Relaxed surfaces of LiPd3 (Pm-3m)

Miller indices refer to the conventional cell with roughly a = 3.9 Å. A slab's termination, or an adsorbate's site, needn't be the most stable one. Unless it was free, the lattice is the bulk crystal's, which may come from another functional.

A (111) slab with OH added as an adsorbate (1 H, 12 Li, 1 O and 36 Pd atoms), relaxed in RPBE with the first 24 atoms held:
50
Lattice="8.3262 4.8071 0 0 9.6142 0 0 0 21.0783" pbc="T T F"
Pd 1.396 0.806 5.928
Li 0 3.205 5.905
Pd 2.775 3.195 5.928
Li 5.551 3.205 5.905
Pd 1.379 5.613 5.928
Pd 4.171 5.613 5.928
Pd 6.93 5.613 5.928
Pd 0 8.002 5.928
Li 2.775 8.012 5.905
Pd 5.551 8.002 5.928
Pd 4.155 10.42 5.928
Pd 6.947 10.42 5.928
Li 2.775 1.602 8.148
Li 0 6.409 8.148
Li 5.551 6.409 8.148
Pd 0 1.6 8.172
Pd 1.39 4.007 8.172
Pd 4.161 4.007 8.172
Pd 6.941 4.007 8.172
Pd 2.775 6.407 8.172
Pd 1.386 8.814 8.172
Pd 4.165 8.814 8.172
Pd 6.936 8.814 8.172
Pd 5.551 11.214 8.172
Pd 1.386 2.389 10.428
Pd 4.164 2.404 10.394
Pd 0 4.807 10.394
Li 2.773 4.8 10.418
Pd 5.547 4.812 10.407
Pd 1.395 7.204 10.413
Pd 4.153 7.217 10.422
Pd 6.932 7.211 10.407
Li 0.001 9.614 10.449
Pd 2.785 9.611 10.413
Li 5.556 9.62 10.418
Pd 6.95 12.027 10.428
Pd 2.789 3.237 12.634
Pd 1.387 5.575 12.629
Pd 4.139 5.618 12.645
Pd 5.53 8.027 12.645
Pd 4.191 10.432 12.629
Pd 6.917 10.387 12.634
Pd 1.378 0.869 12.661
Li 5.542 3.209 12.675
Pd 6.916 5.621 12.662
Li 8.319 8.017 12.675
Pd 8.263 12.793 12.661
Li 2.733 8.036 13.046
O 1.39 8.812 14.114
H 0.985 9.046 14.961

A (111) slab with OH added as an adsorbate (1 H, 12 Li, 1 O and 36 Pd atoms), relaxed in RPBE with the first 24 atoms held:
50
Lattice="8.3262 4.8071 0 0 9.6142 0 0 0 21.0783" pbc="T T F"
Pd 1.396 0.806 5.928
Li 0 3.205 5.905
Pd 2.775 3.195 5.928
Li 5.551 3.205 5.905
Pd 1.379 5.613 5.928
Pd 4.171 5.613 5.928
Pd 6.93 5.613 5.928
Pd 0 8.002 5.928
Li 2.775 8.012 5.905
Pd 5.551 8.002 5.928
Pd 4.155 10.42 5.928
Pd 6.947 10.42 5.928
Li 2.775 1.602 8.148
Li 0 6.409 8.148
Li 5.551 6.409 8.148
Pd 0 1.6 8.172
Pd 1.39 4.007 8.172
Pd 4.161 4.007 8.172
Pd 6.941 4.007 8.172
Pd 2.775 6.407 8.172
Pd 1.386 8.814 8.172
Pd 4.165 8.814 8.172
Pd 6.936 8.814 8.172
Pd 5.551 11.214 8.172
Li 0.004 0.003 10.424
Pd 1.39 2.407 10.394
Pd 4.166 2.414 10.414
Li 2.771 4.81 10.424
Pd 5.551 4.81 10.413
Pd 1.385 7.214 10.394
Pd 4.152 7.194 10.428
Pd 6.949 7.194 10.428
Pd 2.782 9.62 10.4
Li 5.551 9.613 10.427
Pd 8.32 9.62 10.4
Pd 6.935 12.028 10.414
Pd 1.382 0.817 12.631
Pd 2.743 3.226 12.63
Pd 1.393 5.624 12.631
Pd 0.032 8.033 12.63
Pd 5.551 8.076 12.64
Pd 4.166 10.427 12.643
Pd 6.936 10.427 12.643
Li 0.004 3.224 12.677
Pd 4.14 5.648 12.692
Pd 6.962 5.648 12.692
Li 2.771 8.031 12.677
Li 5.551 12.8 12.964
O 5.551 4.617 14.127
H 5.551 5.055 14.99

A (111) slab (12 Li and 36 Pd atoms), relaxed in RPBE with the first 24 atoms held:
48
Lattice="8.3262 4.8071 0 0 9.6142 0 0 0 21.0783" pbc="T T F"
Pd 1.396 0.806 5.928
Li 0 3.205 5.905
Pd 2.775 3.195 5.928
Li 5.551 3.205 5.905
Pd 1.379 5.613 5.928
Pd 4.171 5.613 5.928
Pd 6.93 5.613 5.928
Pd 0 8.002 5.928
Li 2.775 8.012 5.905
Pd 5.551 8.002 5.928
Pd 4.155 10.42 5.928
Pd 6.947 10.42 5.928
Li 2.775 1.602 8.148
Li 0 6.409 8.148
Li 5.551 6.409 8.148
Pd 0 1.6 8.172
Pd 1.39 4.007 8.172
Pd 4.161 4.007 8.172
Pd 6.941 4.007 8.172
Pd 2.775 6.407 8.172
Pd 1.386 8.814 8.172
Pd 4.165 8.814 8.172
Pd 6.936 8.814 8.172
Pd 5.551 11.214 8.172
Pd 1.394 2.4 10.408
Pd 0.004 4.807 10.408
Li 2.779 4.805 10.429
Pd 5.555 4.806 10.407
Pd 1.39 7.207 10.407
Pd 4.169 7.207 10.407
Pd 6.941 7.207 10.407
Li 0.004 9.612 10.428
Pd 2.779 9.614 10.407
Li 5.555 9.612 10.429
Pd 4.165 12.014 10.408
Pd 6.944 12.014 10.408
Pd 2.783 3.21 12.65
Pd 1.404 5.599 12.649
Pd 4.163 5.599 12.65
Pd 6.956 5.598 12.647
Pd 0.009 8.017 12.649
Pd 5.559 8.017 12.65
Pd 1.388 10.405 12.649
Pd 4.179 10.406 12.649
Pd 6.938 10.406 12.65
Li 0.008 3.2 12.679
Li 2.783 8.007 12.685
Li 5.559 12.814 12.679
